Relaxed structures: Fm-3m TiC(100) on I-42d CuPN2(101)

4 cells of TiC(100) on 2 of CuPN2(101), with [001] along [010]; the film is strained by +2.9% and +2.5% in the plane and −1.1% along its normal. The learned potential PET-MAD placed the film on the substrate, for up to three pairs of terminations. DFT then relaxed up to 6 Å on each side of the interface, with the rest of the substrate held and the rest of the film rigid, and the same atoms of each slab alone.

The interface (24 C, 20 Cu, 40 N, 20 P and 24 Ti atoms), relaxed in r2SCAN+rVV10:
128
Lattice="4.45 0 0 0 8.8651 0 0 0 44.8" pbc="T T F"
Cu 0.013 6.995 6.614
N 1.547 8.017 6.726
Cu 0.218 0.445 7.43
N 1.122 2.101 8.035
P 4.418 3.327 8.038
N 3.306 6.464 8.062
P 2.208 7.699 8.133
N 3.008 0.247 8.671
N 0.755 4.657 8.723
P 2.24 1.656 9.112
P 0.005 6.029 9.137
N 3.362 2.832 9.378
N 1.129 7.242 9.381
Cu 2.23 4.378 10.015
Cu 0.007 8.808 10.068
N 1.469 1.325 10.586
N 3.678 5.767 10.605
Cu 4.431 2.68 11.052
Cu 2.224 7.136 11.066
N 1.111 4.273 11.86
N 3.335 8.707 11.865
P 2.218 1.048 12.004
P 4.445 5.477 12.011
N 2.961 2.434 12.505
N 0.736 6.867 12.505
P 2.225 3.821 12.986
P 0 8.254 12.986
N 1.113 0.587 13.142
N 3.337 5.02 13.142
Cu 0 2.164 13.949
Cu 2.225 6.596 13.949
N 1.489 3.551 14.43
N 3.714 7.983 14.43
Cu 2.225 0.506 14.911
Cu 0 4.938 14.911
N 3.337 2.082 15.718
N 1.113 6.515 15.718
P 2.225 3.28 15.873
P 0 7.713 15.873
N 0.736 0.235 16.354
N 2.961 4.668 16.354
P 0 1.623 16.835
P 2.225 6.055 16.835
N 1.113 2.821 16.99
N 3.337 7.253 16.99
Cu 0 4.397 17.797
Cu 2.225 8.83 17.797
N 3.714 1.352 18.279
N 1.489 5.785 18.279
Cu 2.225 2.74 18.76
Cu 0 7.172 18.76
N 3.337 4.316 19.567
N 1.113 8.749 19.567
P 0 1.082 19.722
P 2.225 5.514 19.722
N 0.736 2.469 20.203
N 2.961 6.902 20.203
P 4.449 3.861 20.691
P 2.223 8.285 20.686
N 3.335 0.625 20.849
N 1.115 5.058 20.849
Cu 2.229 2.207 21.639
Cu 4.423 6.615 21.681
N 3.702 3.619 22.129
N 1.474 7.969 22.113
Cu 0.013 0.532 22.626
Cu 2.165 4.959 22.641
N 1.1 2.121 23.34
N 3.331 6.475 23.463
P 4.42 3.295 23.586
P 2.245 7.717 23.55
N 2.996 0.237 23.97
N 0.721 4.674 24.172
P 2.19 1.618 24.54
P 0.004 6.114 24.616
N 3.295 2.841 24.653
N 1.129 7.29 24.69
Cu 2.058 4.118 25.663
Cu 1.584 8.812 25.88
N 3.769 5.906 26.158
C 4.229 6.441 27.407
C 4.163 1.957 27.602
C 1.912 4.13 27.561
Ti 4.184 4.122 27.559
Ti 2.007 6.444 27.563
Ti 1.941 1.968 27.654
C 1.975 8.612 27.681
Ti 4.154 8.717 27.723
C 1.962 6.388 29.635
Ti 4.166 6.362 29.647
C 1.944 1.984 29.708
Ti 4.175 1.997 29.742
Ti 1.953 4.195 29.67
C 4.173 4.198 29.655
Ti 1.946 8.622 29.737
C 4.176 8.62 29.703
Ti 1.95 1.982 31.833
C 4.173 1.971 31.827
C 1.948 4.192 31.815
Ti 4.177 4.205 31.817
Ti 1.952 6.398 31.811
C 4.174 6.394 31.793
C 1.949 8.604 31.835
Ti 4.172 8.608 31.84
C 1.95 1.969 33.964
Ti 4.173 1.97 33.957
Ti 1.948 4.187 33.957
C 4.175 4.185 33.964
C 1.95 6.401 33.964
Ti 4.173 6.403 33.957
Ti 1.948 8.619 33.957
C 4.175 8.617 33.964
Ti 1.949 1.97 36.083
C 4.173 1.969 36.094
C 1.948 4.185 36.094
Ti 4.174 4.186 36.083
Ti 1.949 6.403 36.083
C 4.173 6.401 36.094
C 1.948 8.617 36.094
Ti 4.174 8.619 36.083
Ti 4.174 1.968 38.145
Ti 1.949 4.185 38.145
Ti 4.174 6.401 38.145
Ti 1.949 8.617 38.145
C 1.949 1.969 38.236
C 4.174 4.186 38.236
C 1.949 6.402 38.236
C 4.174 8.618 38.236

The strained slab of Fm-3m TiC(100) alone (24 C and 24 Ti atoms), relaxed in r2SCAN+rVV10:
48
Lattice="4.45 0 0 0 8.8651 0 0 0 24" pbc="T T F"
Ti 1.96 1.951 6.75
C 4.184 1.951 6.662
C 1.959 4.167 6.662
Ti 4.185 4.167 6.75
Ti 1.96 6.383 6.75
C 4.184 6.383 6.662
C 1.959 8.6 6.662
Ti 4.185 8.6 6.75
C 1.96 1.951 8.791
Ti 4.185 1.951 8.808
Ti 1.96 4.167 8.808
C 4.185 4.167 8.791
C 1.96 6.383 8.791
Ti 4.185 6.383 8.808
Ti 1.96 8.6 8.808
C 4.185 8.6 8.791
Ti 1.96 1.951 10.936
C 4.185 1.951 10.924
C 1.96 4.167 10.924
Ti 4.185 4.167 10.936
Ti 1.96 6.383 10.936
C 4.185 6.383 10.924
C 1.96 8.599 10.924
Ti 4.185 8.6 10.936
C 1.961 1.95 13.074
Ti 4.184 1.952 13.067
Ti 1.959 4.168 13.067
C 4.186 4.166 13.074
C 1.961 6.382 13.074
Ti 4.184 6.384 13.067
Ti 1.959 8.6 13.067
C 4.186 8.599 13.074
C 4.184 1.95 15.204
Ti 1.96 1.951 15.193
C 1.959 4.166 15.204
Ti 4.185 4.168 15.193
Ti 1.96 6.384 15.193
C 4.184 6.382 15.204
C 1.959 8.599 15.204
Ti 4.185 8.6 15.193
Ti 4.186 1.95 17.255
C 1.961 1.951 17.346
Ti 1.96 4.166 17.255
C 4.186 4.167 17.346
C 1.961 6.383 17.346
Ti 4.186 6.382 17.255
Ti 1.96 8.598 17.255
C 4.186 8.6 17.346
